Relaxed surfaces of Sc2ZrO5 (Cmcm)

Miller indices refer to the conventional cell with roughly a = 3.9 Å, b = 10.3 Å, c = 10.4 Å. A slab's termination, or an adsorbate's site, needn't be the most stable one. Unless it was free, the lattice is the bulk crystal's, which may come from another functional.

A (110) slab (30 O, 12 Sc and 6 Zr atoms), relaxed in r2SCAN:
48
Lattice="5.5729 0 0 0 10.5356 0 0 0 24.5866" pbc="T T F"
O 1.442 0.846 7.532
O 1.442 4.422 7.532
O 2.061 7.902 7.87
Zr 2.378 2.634 8.051
Sc 2.835 5.9 8.196
Sc 2.835 9.903 8.196
O 3.837 1.237 8.428
O 3.837 4.031 8.428
O 4.745 6.477 8.669
O 4.745 9.326 8.669
Sc 0.048 0.633 9.066
Sc 0.048 4.635 9.066
Zr 0.525 7.902 9.211
O 1.082 2.634 9.577
O 1.618 6.027 9.753
O 1.618 9.776 9.753
O 5.435 0.811 11.171
O 5.435 4.457 11.171
O 0.446 7.902 11.354
Zr 0.964 2.634 11.684
Sc 1.434 5.886 11.808
Sc 1.434 9.917 11.808
O 2.324 1.223 12.179
O 2.324 4.045 12.179
O 3.258 6.491 12.408
O 3.258 9.313 12.408
Sc 4.149 0.618 12.778
Sc 4.149 4.649 12.778
Zr 4.619 7.902 12.903
O 5.137 2.634 13.232
O 0.147 6.079 13.416
O 0.147 9.725 13.416
O 3.965 0.759 14.834
O 3.965 4.508 14.834
O 4.5 7.902 15.01
Zr 5.058 2.634 15.376
Sc 5.535 5.901 15.52
Sc 5.535 9.902 15.52
O 0.838 1.21 15.917
O 0.838 4.058 15.917
O 1.745 6.505 16.159
O 1.745 9.299 16.159
Sc 2.748 0.632 16.391
Sc 2.748 4.635 16.391
Zr 3.205 7.902 16.535
O 3.522 2.634 16.716
O 4.14 6.114 17.054
O 4.14 9.689 17.054

A (100) slab (60 O, 24 Sc and 12 Zr atoms), relaxed in r2SCAN:
96
Lattice="10.4273 0 0 0 10.5356 0 0 0 24.8429" pbc="T T F"
O 9.996 1.223 7.385
O 9.996 4.045 7.385
O 0.431 6.49 7.385
O 0.431 9.313 7.385
O 7.419 0.866 7.492
O 7.419 4.402 7.492
O 3.009 6.134 7.492
O 3.009 9.67 7.492
Sc 1.486 0.635 7.579
O 2.334 2.634 7.562
Zr 8.508 2.634 7.628
Sc 1.486 4.633 7.579
Sc 8.941 5.903 7.579
Zr 1.919 7.902 7.628
O 8.094 7.902 7.562
Sc 8.941 9.9 7.579
Sc 6.656 0.636 9.409
O 4.706 1.216 9.394
Zr 3.244 2.634 9.379
O 4.706 4.052 9.394
Sc 6.656 4.632 9.409
Sc 3.772 5.904 9.409
O 5.721 6.483 9.394
Zr 7.183 7.902 9.379
O 5.721 9.32 9.394
Sc 3.772 9.899 9.409
O 2.042 0.754 9.48
O 7.826 2.634 9.515
O 2.042 4.514 9.48
O 8.385 6.021 9.48
O 2.602 7.902 9.515
O 8.385 9.782 9.48
O 7.278 0.811 11.426
O 2.52 2.634 11.395
O 7.278 4.457 11.426
O 3.149 6.079 11.426
O 7.908 7.902 11.395
O 3.149 9.724 11.426
Sc 1.444 0.618 11.459
O 9.947 1.224 11.473
Zr 8.495 2.634 11.508
O 9.947 4.044 11.473
Sc 1.444 4.65 11.459
Sc 8.983 5.885 11.459
O 0.481 6.492 11.473
Zr 1.932 7.902 11.508
O 0.481 9.312 11.473
Sc 8.983 9.918 11.459
Zr 3.281 2.634 13.335
Zr 7.146 7.902 13.335
Sc 6.658 0.618 13.384
O 2.064 0.811 13.417
O 4.733 1.224 13.37
O 7.733 2.634 13.448
O 4.733 4.044 13.37
O 2.064 4.457 13.417
Sc 6.658 4.65 13.384
Sc 3.769 5.885 13.384
O 8.363 6.079 13.417
O 5.694 6.492 13.37
O 2.694 7.902 13.448
O 5.694 9.312 13.37
O 8.363 9.724 13.417
Sc 3.769 9.918 13.384
O 2.612 2.634 15.327
O 7.815 7.902 15.327
Sc 1.442 0.636 15.434
O 7.256 0.754 15.363
O 9.92 1.216 15.449
O 9.92 4.052 15.449
O 7.256 4.514 15.363
Sc 1.442 4.632 15.434
Sc 8.985 5.904 15.434
O 3.171 6.021 15.363
O 0.507 6.483 15.449
O 0.507 9.32 15.449
O 3.171 9.782 15.363
Sc 8.985 9.899 15.434
Zr 8.457 2.634 15.463
Zr 1.97 7.902 15.463
Zr 3.295 2.634 17.215
Zr 7.133 7.902 17.215
Sc 6.7 0.635 17.264
O 7.547 2.634 17.28
Sc 6.7 4.633 17.264
Sc 3.727 5.903 17.264
O 2.88 7.902 17.28
Sc 3.727 9.9 17.264
O 2.205 0.866 17.35
O 2.205 4.402 17.35
O 8.222 6.134 17.35
O 8.222 9.67 17.35
O 4.782 1.223 17.458
O 4.782 4.045 17.458
O 5.645 6.49 17.458
O 5.645 9.313 17.458

A (011) slab (30 O, 12 Sc and 6 Zr atoms), relaxed in r2SCAN:
48
Lattice="3.9372 0 0 0 14.8232 0 0 0 26.2171" pbc="T T F"
O 0 0.055 7.618
O 1.969 2.566 7.984
Zr 1.969 0.624 8.114
Sc 0 12.684 8.328
O 1.969 13.178 8.476
O 0 10.768 8.694
Sc 1.969 4.171 9.123
O 1.969 6.267 9.167
O 0 4.459 9.625
Sc 0 6.663 9.798
O 1.969 0.504 10.076
O 0 12.816 10.379
Zr 0 10.517 10.624
O 0 8.496 10.686
Sc 1.969 13.278 10.694
O 1.969 3.572 11.227
O 1.969 11.084 11.221
Zr 0 4.098 11.753
O 0 6.113 11.768
Sc 1.969 1.396 11.863
O 0 1.948 12.171
O 1.969 14.233 12.454
Sc 0 7.937 12.741
O 0 10.102 12.901
O 1.969 8.235 13.316
Sc 1.969 10.401 13.477
O 0 4.105 13.763
O 1.969 1.566 14.046
Sc 0 2.119 14.354
O 1.969 12.225 14.449
Zr 1.969 14.24 14.464
O 0 7.254 14.996
O 0 14.766 14.99
Sc 0 5.06 15.523
O 1.969 9.841 15.531
Zr 1.969 7.821 15.593
O 1.969 5.522 15.838
O 0 3.01 16.141
Sc 1.969 11.675 16.419
O 1.969 13.878 16.593
O 0 12.071 17.05
Sc 0 14.166 17.094
O 1.969 7.569 17.523
O 0 5.159 17.741
Sc 1.969 5.653 17.889
Zr 0 2.89 18.103
O 0 0.948 18.233
O 1.969 3.459 18.6

A (023) slab (40 O, 16 Sc and 8 Zr atoms), relaxed in r2SCAN:
64
Lattice="3.9372 0 0 1.9686 18.8584 0 0 0 26.3079" pbc="T T F"
O 3.937 5.918 7.53
O 1.969 11.972 8.015
O 3.937 9.433 8.088
O 1.969 3.317 8.218
Sc 3.937 4.259 8.402
O 1.969 15.868 8.368
Zr 1.969 10.056 8.46
Sc 1.969 13.769 8.778
Sc 3.937 7.284 8.887
Sc 3.937 16.362 8.904
O 3.937 14.191 9.209
Zr 1.969 1.598 9.322
O 1.969 7.916 9.262
O 3.937 18.433 9.306
O 3.937 2.08 9.674
O 3.937 5.393 10.067
O 1.969 10.354 10.417
O 3.937 16.237 10.932
O 1.969 13.623 10.964
O 3.937 7.86 11.224
Sc 1.969 8.455 11.315
O 1.969 1.494 11.372
Zr 3.937 14.231 11.391
Sc 3.937 18.129 11.582
Sc 3.937 1.907 11.884
Zr 3.937 5.866 11.99
Sc 1.969 11.567 11.998
O 1.969 18.562 12.037
O 3.937 12.207 12.192
O 3.937 3.845 12.401
O 1.969 6.44 12.492
O 1.969 9.728 12.964
O 3.937 14.655 13.344
O 3.937 17.943 13.816
O 3.937 1.68 13.906
O 1.969 12.176 14.116
O 3.937 5.821 14.27
Sc 3.937 12.816 14.31
Zr 1.969 18.517 14.318
Sc 3.937 3.618 14.424
Sc 1.969 6.254 14.726
O 1.969 4.03 14.936
Zr 1.969 10.152 14.917
Sc 3.937 15.928 14.993
O 1.969 16.523 15.083
O 3.937 10.761 15.344
O 1.969 8.146 15.376
O 3.937 14.029 15.891
O 3.937 0.132 16.241
O 3.937 3.445 16.634
Zr 1.969 3.927 16.985
O 1.969 5.95 17.002
O 3.937 16.467 17.046
O 1.969 10.192 17.099
Sc 1.969 8.021 17.404
Sc 1.969 17.1 17.42
Sc 3.937 10.614 17.53
Zr 3.937 14.327 17.848
Sc 3.937 1.265 17.906
O 3.937 8.515 17.939
O 1.969 2.207 18.09
O 1.969 14.95 18.22
O 3.937 12.411 18.293
O 1.969 18.465 18.778
